Relaxed structures from a DFT study of these cases:
- bis(ethylbenzene)molybdenum adsorbed on bare Ru(0001)
- the reaction Mo(PhEt)2 → C16H19Mo* + H* (by C-H scission; Mo(PhEt)2 = bis(ethylbenzene)molybdenum) on bare Ru(0001)

They can include metastable forms and reference structures, such as a clean host or a free molecule. Learned potentials proposed many of the starting structures, and made any amorphous part.

A slab (C16H20MoRu64), relaxed in r2SCAN+rVV10 with the first 32 atoms held:
101
Lattice="10.788 0 0 -5.394 9.3427 0 0 0 30" pbc="T T F"
Ru 0 1.557 6
Ru 2.697 1.557 6
Ru 5.394 1.557 6
Ru 8.091 1.557 6
Ru -1.348 3.893 6
Ru 1.348 3.893 6
Ru 4.045 3.893 6
Ru 6.743 3.893 6
Ru -2.697 6.228 6
Ru 0 6.228 6
Ru 2.697 6.228 6
Ru 5.394 6.228 6
Ru -4.045 8.564 6
Ru -1.348 8.564 6
Ru 1.348 8.564 6
Ru 4.045 8.564 6
Ru 1.348 0.779 8.126
Ru 4.045 0.779 8.126
Ru 6.743 0.779 8.126
Ru 9.44 0.779 8.126
Ru 0 3.114 8.126
Ru 2.697 3.114 8.126
Ru 5.394 3.114 8.126
Ru 8.091 3.114 8.126
Ru -1.348 5.45 8.126
Ru 1.348 5.45 8.126
Ru 4.045 5.45 8.126
Ru 6.743 5.45 8.126
Ru -2.697 7.786 8.126
Ru 0 7.786 8.126
Ru 2.697 7.786 8.126
Ru 5.394 7.786 8.126
Ru 5.384 1.562 10.243
Ru 8.095 1.562 10.245
Ru 5.391 6.225 10.246
Ru -4.044 8.569 10.247
Ru 1.346 8.558 10.245
Ru 4.042 8.567 10.24
Ru -0.001 1.554 10.254
Ru 2.701 1.554 10.264
Ru -1.35 3.895 10.266
Ru 1.343 3.896 10.259
Ru 4.051 3.892 10.259
Ru 6.738 3.897 10.253
Ru -2.703 6.233 10.257
Ru -0.002 6.229 10.266
Ru 2.7 6.231 10.253
Ru -1.355 8.567 10.257
Ru 1.315 0.766 12.296
Ru 6.754 0.771 12.279
Ru 9.477 0.775 12.291
Ru -0.02 3.11 12.299
Ru 2.661 3.137 12.299
Ru 8.125 3.144 12.306
Ru -1.354 5.453 12.306
Ru 1.343 5.47 12.298
Ru 4.043 5.487 12.292
Ru 6.745 5.49 12.297
Ru -0.007 7.742 12.306
Ru -2.731 7.763 12.298
Ru 2.719 7.754 12.29
Ru 5.385 7.791 12.306
Ru 4.017 0.763 12.374
Ru 5.392 3.141 12.366
H 2.378 3.49 14.296
C 5.335 0.15 14.428
C 6.565 2.325 14.397
C 6.613 0.861 14.471
H 7.552 0.332 14.617
H 7.497 2.878 14.564
C 5.303 3.031 14.645
H -0.052 8.41 14.593
C 4.085 0.866 14.678
C 4.085 2.294 14.945
H 5.359 4.073 14.943
H 3.227 0.278 14.977
C 2.826 3.043 15.233
H 1.353 1.451 15.26
H 3.085 3.942 15.804
C 1.724 2.25 15.91
H 0.875 2.902 16.123
Mo 5.605 1.485 16.335
H 2.076 1.807 16.845
H 9.081 2.218 16.864
H 8.283 3.77 17.042
H 7.992 0.13 17.646
C 8.479 2.821 17.551
C 7.174 2.121 17.805
C 7.101 0.706 17.882
C 5.874 0.027 18.048
H 6.001 3.947 18.045
H 0.445 8.288 18.021
C 5.972 2.864 18.066
C 4.682 0.783 18.274
H 3.737 0.277 18.425
C 4.762 2.192 18.355
H 3.858 2.771 18.505
H -0.581 3.583 18.626
C -1.523 3.075 18.838
H 9.492 2.135 19.346
H -2.097 3.695 19.53

A slab (C16H20MoRu64), relaxed in r2SCAN+rVV10 with the first 32 atoms held:
101
Lattice="10.788 0 0 -5.394 9.3427 0 0 0 30" pbc="T T F"
Ru 0 1.557 6
Ru 2.697 1.557 6
Ru 5.394 1.557 6
Ru 8.091 1.557 6
Ru -1.348 3.893 6
Ru 1.348 3.893 6
Ru 4.045 3.893 6
Ru 6.743 3.893 6
Ru -2.697 6.228 6
Ru 0 6.228 6
Ru 2.697 6.228 6
Ru 5.394 6.228 6
Ru -4.045 8.564 6
Ru -1.348 8.564 6
Ru 1.348 8.564 6
Ru 4.045 8.564 6
Ru 1.348 0.779 8.126
Ru 4.045 0.779 8.126
Ru 6.743 0.779 8.126
Ru 9.44 0.779 8.126
Ru 0 3.114 8.126
Ru 2.697 3.114 8.126
Ru 5.394 3.114 8.126
Ru 8.091 3.114 8.126
Ru -1.348 5.45 8.126
Ru 1.348 5.45 8.126
Ru 4.045 5.45 8.126
Ru 6.743 5.45 8.126
Ru -2.697 7.786 8.126
Ru 0 7.786 8.126
Ru 2.697 7.786 8.126
Ru 5.394 7.786 8.126
Ru -0.004 1.566 10.247
Ru -1.334 3.893 10.246
Ru 1.336 3.888 10.246
Ru 4.034 3.896 10.249
Ru 6.741 3.892 10.248
Ru -0.007 6.247 10.238
Ru 2.708 6.245 10.231
Ru 5.386 6.202 10.221
Ru -4.058 8.563 10.225
Ru -1.34 8.569 10.242
Ru 1.34 8.57 10.246
Ru 4.036 8.582 10.249
Ru 2.677 1.56 10.265
Ru 5.397 1.567 10.252
Ru 8.107 1.563 10.271
Ru -2.707 6.249 10.253
Ru 4.09 0.807 12.288
Ru 6.746 0.781 12.296
Ru 2.711 3.112 12.308
Ru 5.395 3.123 12.289
Ru 8.036 3.125 12.286
Ru 4.044 5.441 12.302
Ru 6.74 5.421 12.303
Ru -1.395 5.469 12.302
Ru 1.38 5.514 12.325
Ru -2.7 7.821 12.324
Ru 0.01 7.824 12.289
Ru 2.663 7.811 12.281
Ru 5.329 7.788 12.342
Ru 1.373 0.792 12.377
Ru 9.446 0.801 12.361
Ru -0.004 3.197 12.539
H 5.399 6.226 13.349
H 1.112 5.619 14.119
H -2.941 7.834 14.063
C 5.745 8.633 14.13
C -0.679 4.339 14.2
C 0.763 4.482 14.173
H -1.287 5.322 14.191
C -3.616 8.865 14.198
H 4.13 0.954 14.535
Mo 0.518 1.566 14.837
H 8.523 3.098 15.071
C -1.21 3.349 15.128
C 1.538 3.725 15.145
H 2.618 3.857 15.142
H -0.883 7.877 15.146
H 3.824 8.692 15.159
C 4.884 8.902 15.228
C 2.3 0.23 15.374
C 3.758 0.542 15.497
C -0.784 8.678 15.886
H 0.272 8.954 15.924
H 3.904 1.352 16.219
C -0.488 3.024 16.286
C 0.92 3.248 16.331
C 0.074 0.002 16.44
C 1.455 0.297 16.505
H -1.083 8.285 16.861
H -0.989 2.582 17.14
H 10.243 0.156 17.316
H 1.861 0.688 17.429
H 2.695 2.877 17.468
C 1.672 3.226 17.631
H 2.198 5.331 17.563
C 1.704 4.631 18.24
H 1.196 2.535 18.333
H 0.692 4.997 18.419
H 2.243 4.634 19.189

A slab (C16H20MoRu64), relaxed in r2SCAN+rVV10 with the first 32 atoms held:
101
Lattice="10.788 0 0 -5.394 9.3427 0 0 0 30" pbc="T T F"
Ru 0 1.557 6
Ru 2.697 1.557 6
Ru 5.394 1.557 6
Ru 8.091 1.557 6
Ru -1.348 3.893 6
Ru 1.348 3.893 6
Ru 4.045 3.893 6
Ru 6.743 3.893 6
Ru -2.697 6.228 6
Ru 0 6.228 6
Ru 2.697 6.228 6
Ru 5.394 6.228 6
Ru -4.045 8.564 6
Ru -1.348 8.564 6
Ru 1.348 8.564 6
Ru 4.045 8.564 6
Ru 1.348 0.779 8.126
Ru 4.045 0.779 8.126
Ru 6.743 0.779 8.126
Ru 9.44 0.779 8.126
Ru 0 3.114 8.126
Ru 2.697 3.114 8.126
Ru 5.394 3.114 8.126
Ru 8.091 3.114 8.126
Ru -1.348 5.45 8.126
Ru 1.348 5.45 8.126
Ru 4.045 5.45 8.126
Ru 6.743 5.45 8.126
Ru -2.697 7.786 8.126
Ru 0 7.786 8.126
Ru 2.697 7.786 8.126
Ru 5.394 7.786 8.126
Ru -0.008 1.556 10.243
Ru 1.35 3.897 10.25
Ru 0 6.23 10.24
Ru -1.349 8.569 10.242
Ru 1.349 8.565 10.244
Ru 2.701 1.557 10.25
Ru 5.392 1.555 10.263
Ru 8.098 1.556 10.252
Ru -1.349 3.892 10.251
Ru 4.048 3.894 10.265
Ru 6.746 3.89 10.265
Ru -2.695 6.232 10.255
Ru 2.692 6.229 10.257
Ru 5.393 6.229 10.262
Ru -4.048 8.565 10.251
Ru 4.042 8.568 10.257
Ru 1.35 0.772 12.311
Ru 4.068 0.768 12.297
Ru 6.714 0.779 12.3
Ru 0 3.147 12.33
Ru 2.736 3.143 12.301
Ru 5.389 3.115 12.305
Ru 8.06 3.142 12.305
Ru 4.04 5.45 12.305
Ru -1.362 5.49 12.288
Ru 1.357 5.487 12.289
Ru 6.745 5.456 12.304
Ru 5.384 7.742 12.294
Ru -2.681 7.771 12.294
Ru -0.018 7.783 12.302
Ru 2.675 7.752 12.293
Ru 9.423 0.752 12.399
H 7.058 0.658 14.427
C 1.046 2.342 14.404
C 10.386 0.288 14.506
C 0.936 0.89 14.533
H 2.017 2.811 14.583
C -0.152 3.17 14.557
H 1.813 0.277 14.733
C 9.176 1.105 14.671
H 4.927 8.57 14.735
C -1.446 2.546 14.77
H -0.033 4.219 14.805
H 2.794 7.756 14.776
H 8.464 3.177 14.91
C 7.865 0.53 15.186
C 2.508 8.419 15.607
H 1.518 8.095 15.933
H 7.535 1.156 16.022
Mo -0.094 1.736 16.337
H 3.223 8.259 16.419
H -2.217 4.382 17.654
H 2.296 2.87 17.812
C 1.325 2.41 17.941
H 7.578 2.948 17.857
H 0.23 4.298 17.92
H 2.091 0.387 17.983
C 0.147 3.221 18.001
C 1.207 1.007 18.085
C -0.061 0.394 18.165
C 9.555 1.215 18.205
C -1.126 2.63 18.192
H 5.247 8.659 18.223
H 8.577 0.754 18.276
C 8.433 3.491 18.273
C 8.133 3.901 19.716
H 7.24 4.526 19.766
H -1.821 4.464 20.14
H 7.971 3.024 20.344

A slab (C16H20MoRu64), relaxed in r2SCAN+rVV10 with the first 32 atoms held:
101
Lattice="10.788 0 0 -5.394 9.3427 0 0 0 30" pbc="T T F"
Ru 0 1.557 6
Ru 2.697 1.557 6
Ru 5.394 1.557 6
Ru 8.091 1.557 6
Ru -1.348 3.893 6
Ru 1.348 3.893 6
Ru 4.045 3.893 6
Ru 6.743 3.893 6
Ru -2.697 6.228 6
Ru 0 6.228 6
Ru 2.697 6.228 6
Ru 5.394 6.228 6
Ru -4.045 8.564 6
Ru -1.348 8.564 6
Ru 1.348 8.564 6
Ru 4.045 8.564 6
Ru 1.348 0.779 8.126
Ru 4.045 0.779 8.126
Ru 6.743 0.779 8.126
Ru 9.44 0.779 8.126
Ru 0 3.114 8.126
Ru 2.697 3.114 8.126
Ru 5.394 3.114 8.126
Ru 8.091 3.114 8.126
Ru -1.348 5.45 8.126
Ru 1.348 5.45 8.126
Ru 4.045 5.45 8.126
Ru 6.743 5.45 8.126
Ru -2.697 7.786 8.126
Ru 0 7.786 8.126
Ru 2.697 7.786 8.126
Ru 5.394 7.786 8.126
Ru 5.39 6.231 10.249
Ru -0.001 1.559 10.254
Ru 2.695 1.558 10.253
Ru 5.392 1.559 10.255
Ru 8.089 1.559 10.253
Ru -1.351 3.894 10.254
Ru 1.346 3.894 10.254
Ru 4.044 3.895 10.253
Ru 6.741 3.892 10.252
Ru -2.696 6.23 10.251
Ru -0.002 6.23 10.253
Ru 2.695 6.228 10.252
Ru -4.048 8.565 10.253
Ru -1.35 8.566 10.254
Ru 1.347 8.566 10.255
Ru 4.045 8.565 10.252
Ru 1.344 0.78 12.308
Ru 4.042 0.781 12.307
Ru 6.738 0.781 12.307
Ru 9.438 0.784 12.305
Ru -0.005 3.115 12.307
Ru 2.695 3.118 12.307
Ru 5.386 3.115 12.304
Ru 8.092 3.113 12.306
Ru 1.344 5.448 12.303
Ru 4.041 5.443 12.301
Ru -1.348 5.451 12.306
Ru 6.742 5.451 12.304
Ru -2.695 7.791 12.303
Ru -0.007 7.789 12.305
Ru 2.689 7.791 12.305
Ru 5.397 7.794 12.302
H 6.468 5.646 14.594
H 3.277 7.296 14.616
H 9.79 0.092 15.198
H -3.212 7.793 15.176
H 5.056 3.787 15.285
H 2.63 5.035 15.331
H 7.411 2.906 15.392
H 0.537 6.422 15.384
C 6.625 5.904 15.648
C 3.408 7.567 15.67
H 6.231 1.66 15.794
H 0.214 4.748 15.827
C -3.538 7.128 15.974
C 4.051 8.781 15.997
C 6.657 2.609 16.128
C 0.73 5.657 16.142
C 5.571 3.681 16.248
C 2.233 5.407 16.284
C 6.154 5.007 16.64
C 2.967 6.659 16.667
H 4.818 3.377 16.981
H 2.419 4.63 17.032
Mo 5.204 7.073 16.98
H 7.162 2.448 17.084
H 0.293 5.998 17.085
C -3.376 7.485 17.334
C 4.271 9.113 17.355
H 10.181 0.686 17.616
H -2.922 8.432 17.599
C 6.327 5.379 18.002
C 3.185 7.009 18.028
C 6.952 6.605 18.348
C 3.83 8.225 18.372
H 5.959 4.723 18.784
H 2.874 6.325 18.81
H -3.732 6.88 19.391
H 4.01 8.463 19.413

A slab (C16H20MoRu64), relaxed in r2SCAN+rVV10 with the first 32 atoms held:
101
Lattice="10.788 0 0 -5.394 9.3427 0 0 0 30" pbc="T T F"
Ru 0 1.557 6
Ru 2.697 1.557 6
Ru 5.394 1.557 6
Ru 8.091 1.557 6
Ru -1.348 3.893 6
Ru 1.348 3.893 6
Ru 4.045 3.893 6
Ru 6.743 3.893 6
Ru -2.697 6.228 6
Ru 0 6.228 6
Ru 2.697 6.228 6
Ru 5.394 6.228 6
Ru -4.045 8.564 6
Ru -1.348 8.564 6
Ru 1.348 8.564 6
Ru 4.045 8.564 6
Ru 1.348 0.779 8.126
Ru 4.045 0.779 8.126
Ru 6.743 0.779 8.126
Ru 9.44 0.779 8.126
Ru 0 3.114 8.126
Ru 2.697 3.114 8.126
Ru 5.394 3.114 8.126
Ru 8.091 3.114 8.126
Ru -1.348 5.45 8.126
Ru 1.348 5.45 8.126
Ru 4.045 5.45 8.126
Ru 6.743 5.45 8.126
Ru -2.697 7.786 8.126
Ru 0 7.786 8.126
Ru 2.697 7.786 8.126
Ru 5.394 7.786 8.126
Ru -0.011 1.56 10.229
Ru 8.075 1.561 10.241
Ru -1.349 3.893 10.236
Ru 6.736 3.895 10.245
Ru 2.684 6.226 10.242
Ru 5.402 6.236 10.228
Ru -4.05 8.549 10.233
Ru 1.343 8.571 10.241
Ru 4.046 8.577 10.245
Ru 2.696 1.57 10.255
Ru 5.388 1.558 10.256
Ru 1.349 3.902 10.257
Ru 4.032 3.902 10.26
Ru -2.702 6.228 10.254
Ru 0.02 6.209 10.265
Ru -1.354 8.567 10.253
Ru 1.365 0.769 12.305
Ru 4.068 0.794 12.294
Ru 6.71 0.805 12.291
Ru -0.024 3.126 12.324
Ru 5.397 3.1 12.296
Ru 8.046 3.135 12.281
Ru -1.387 5.451 12.293
Ru 6.741 5.461 12.288
Ru -2.706 7.753 12.284
Ru -0.058 7.808 12.301
Ru 2.68 7.834 12.302
Ru 5.417 7.751 12.276
Ru 9.415 0.813 12.374
Ru 2.704 3.077 12.357
Ru 4.08 5.431 12.351
Ru 1.317 5.477 12.606
H -4.301 9.316 13.978
H 9.424 0.619 14.094
C 2.185 6.651 14.124
H 4.216 5.822 14.169
H 2.599 7.736 14.17
C -0.491 1.52 14.254
C 3.093 5.539 14.302
C 0.854 1.009 14.449
C 0.825 6.43 14.54
H 0.131 7.287 14.513
Mo 1.084 3.392 14.696
H 3.61 0.784 14.835
H 8.866 2.93 15.134
C -0.945 2.472 15.247
H -2.964 7.968 15.243
H 4.608 3.379 15.262
C 2.913 4.659 15.454
C 1.687 1.338 15.569
C 0.605 5.471 15.619
C 3.013 0.664 15.754
H 5.573 5.616 15.803
C 4.131 3.994 16.036
C -2.517 8.519 16.077
C 1.748 4.889 16.228
H -0.32 5.538 16.18
H -1.533 8.082 16.264
C -0.217 2.618 16.447
H 3.565 1.17 16.55
C 1.07 2.07 16.609
C 5.153 4.989 16.594
H 3.815 3.313 16.831
H -3.139 8.36 16.962
H 5.986 4.458 17.06
H -0.602 3.282 17.214
H 1.692 4.512 17.241
H 4.699 5.643 17.343
H 1.629 2.27 17.515

A slab (C16H20MoRu64), relaxed in r2SCAN+rVV10 with the first 32 atoms held:
101
Lattice="10.788 0 0 -5.394 9.3427 0 0 0 30" pbc="T T F"
Ru 0 1.557 6
Ru 2.697 1.557 6
Ru 5.394 1.557 6
Ru 8.091 1.557 6
Ru -1.348 3.893 6
Ru 1.348 3.893 6
Ru 4.045 3.893 6
Ru 6.743 3.893 6
Ru -2.697 6.228 6
Ru 0 6.228 6
Ru 2.697 6.228 6
Ru 5.394 6.228 6
Ru -4.045 8.564 6
Ru -1.348 8.564 6
Ru 1.348 8.564 6
Ru 4.045 8.564 6
Ru 1.348 0.779 8.126
Ru 4.045 0.779 8.126
Ru 6.743 0.779 8.126
Ru 9.44 0.779 8.126
Ru 0 3.114 8.126
Ru 2.697 3.114 8.126
Ru 5.394 3.114 8.126
Ru 8.091 3.114 8.126
Ru -1.348 5.45 8.126
Ru 1.348 5.45 8.126
Ru 4.045 5.45 8.126
Ru 6.743 5.45 8.126
Ru -2.697 7.786 8.126
Ru 0 7.786 8.126
Ru 2.697 7.786 8.126
Ru 5.394 7.786 8.126
Ru -1.364 3.9 10.203
Ru 1.35 3.886 10.241
Ru 4.062 3.903 10.201
Ru 6.741 3.884 10.239
Ru 2.687 6.22 10.241
Ru -1.346 8.566 10.242
Ru 1.344 8.571 10.249
Ru -0.007 1.572 10.254
Ru 2.687 1.555 10.265
Ru 5.39 1.561 10.263
Ru 8.087 1.562 10.259
Ru -2.703 6.24 10.261
Ru 0.009 6.208 10.262
Ru 5.387 6.233 10.257
Ru -4.052 8.56 10.251
Ru 4.039 8.579 10.258
Ru 4.07 0.768 12.305
Ru 6.723 0.78 12.299
Ru 9.426 0.773 12.347
Ru 2.79 3.069 12.345
Ru 5.39 3.105 12.298
Ru 8.084 3.13 12.302
Ru 4.05 5.424 12.331
Ru 6.757 5.432 12.304
Ru -1.375 5.454 12.293
Ru -2.693 7.785 12.305
Ru -0.039 7.802 12.279
Ru 2.67 7.796 12.314
Ru 5.401 7.784 12.287
Ru 1.348 0.75 12.379
Ru -0.117 3.141 12.369
Ru 1.329 5.487 12.446
H -4.033 6.989 13.379
Mo 1.323 2.968 14.185
C 2.474 6.404 14.224
H 2.517 7.538 14.242
H 9.605 1.331 14.301
C 3.731 5.713 14.51
H 3.597 0.876 14.639
C 0.941 0.899 14.677
H 5.231 3.206 14.742
C 1.224 5.87 14.677
H 4.594 6.353 14.673
C 10.33 0.616 14.761
H 0.382 6.548 14.762
H 6.422 5.35 15.196
H -1.459 7.73 15.23
C 3.689 4.532 15.335
C 1.804 0.127 15.518
C 1.211 4.704 15.543
C 3.281 0.411 15.589
C 4.957 3.8 15.643
H -0.173 8.833 15.735
H 3.338 8.891 15.718
C 4.411 9.023 15.65
C 2.48 4.105 15.883
C -1.219 8.562 15.899
C 6.153 4.67 16.009
H 7.025 4.04 16.196
H 0.372 4.594 16.226
H 3.446 1.192 16.344
C -4.135 8.493 16.349
H 4.768 3.063 16.429
C 5.278 8.28 16.434
H 2.508 3.329 16.646
H 5.955 5.263 16.905
H -1.32 8.219 16.931
H -3.476 7.891 16.964
H 4.888 7.533 17.116

A slab (C16H20MoRu64), relaxed in r2SCAN+rVV10 with the first 32 atoms held:
101
Lattice="10.788 0 0 -5.394 9.3427 0 0 0 30" pbc="T T F"
Ru 0 1.557 6
Ru 2.697 1.557 6
Ru 5.394 1.557 6
Ru 8.091 1.557 6
Ru -1.348 3.893 6
Ru 1.348 3.893 6
Ru 4.045 3.893 6
Ru 6.743 3.893 6
Ru -2.697 6.228 6
Ru 0 6.228 6
Ru 2.697 6.228 6
Ru 5.394 6.228 6
Ru -4.045 8.564 6
Ru -1.348 8.564 6
Ru 1.348 8.564 6
Ru 4.045 8.564 6
Ru 1.348 0.779 8.126
Ru 4.045 0.779 8.126
Ru 6.743 0.779 8.126
Ru 9.44 0.779 8.126
Ru 0 3.114 8.126
Ru 2.697 3.114 8.126
Ru 5.394 3.114 8.126
Ru 8.091 3.114 8.126
Ru -1.348 5.45 8.126
Ru 1.348 5.45 8.126
Ru 4.045 5.45 8.126
Ru 6.743 5.45 8.126
Ru -2.697 7.786 8.126
Ru 0 7.786 8.126
Ru 2.697 7.786 8.126
Ru 5.394 7.786 8.126
Ru 2.682 1.548 10.243
Ru 0.003 1.563 10.238
Ru 8.09 1.556 10.248
Ru -1.359 3.912 10.227
Ru 4.049 3.906 10.212
Ru 6.744 3.885 10.241
Ru 2.687 6.213 10.237
Ru 1.332 8.577 10.228
Ru 4.05 8.572 10.236
Ru 5.398 1.562 10.259
Ru 1.347 3.891 10.267
Ru -2.696 6.238 10.262
Ru 0.013 6.223 10.257
Ru 5.389 6.217 10.256
Ru -4.043 8.597 10.287
Ru -1.354 8.556 10.251
Ru 4.083 0.769 12.305
Ru 6.74 0.793 12.29
Ru 9.44 0.772 12.293
Ru 2.833 3.05 12.348
Ru -0.128 3.116 12.348
Ru 5.384 3.107 12.292
Ru 8.092 3.117 12.285
Ru 6.779 5.421 12.289
Ru -1.352 5.474 12.298
Ru 5.427 7.742 12.272
Ru -2.677 7.775 12.295
Ru -0.027 7.784 12.289
Ru 2.658 7.836 12.296
Ru 1.344 5.486 12.446
Ru 4.095 5.467 12.375
Ru 1.322 0.774 12.582
C 2.946 6.638 14.095
H 2.683 7.785 14.132
Mo 1.46 3.5 14.229
C 4.352 6.374 14.338
H 9.955 0.058 14.36
C 0.027 0.755 14.381
H 5.008 7.27 14.354
H 4.195 0.676 14.608
H 6.763 5.318 14.571
C 1.331 0.191 14.668
C 1.923 5.865 14.799
H -3.959 8.455 14.759
C -0.291 2.076 14.948
H -1.322 2.402 14.866
H 0.99 6.383 15.001
H -1.904 7.735 15.201
C 4.757 5.346 15.275
C 2.262 0.976 15.456
H 6.349 3.035 15.514
C 6.222 5.189 15.536
C 3.678 0.529 15.587
C 2.378 4.902 15.764
C 3.785 4.652 15.935
C 0.474 2.562 16.037
C -1.534 8.409 15.981
C 6.662 3.871 16.146
H 6.569 6.035 16.147
H -0.471 8.193 16.108
C 1.792 2.056 16.199
H 7.751 3.841 16.224
H 4.204 1.187 16.285
H 1.747 4.739 16.631
H 0.063 3.297 16.719
H 4.079 3.914 16.672
H 2.444 2.49 16.945
H -2.049 8.18 16.918
H 6.254 3.723 17.149
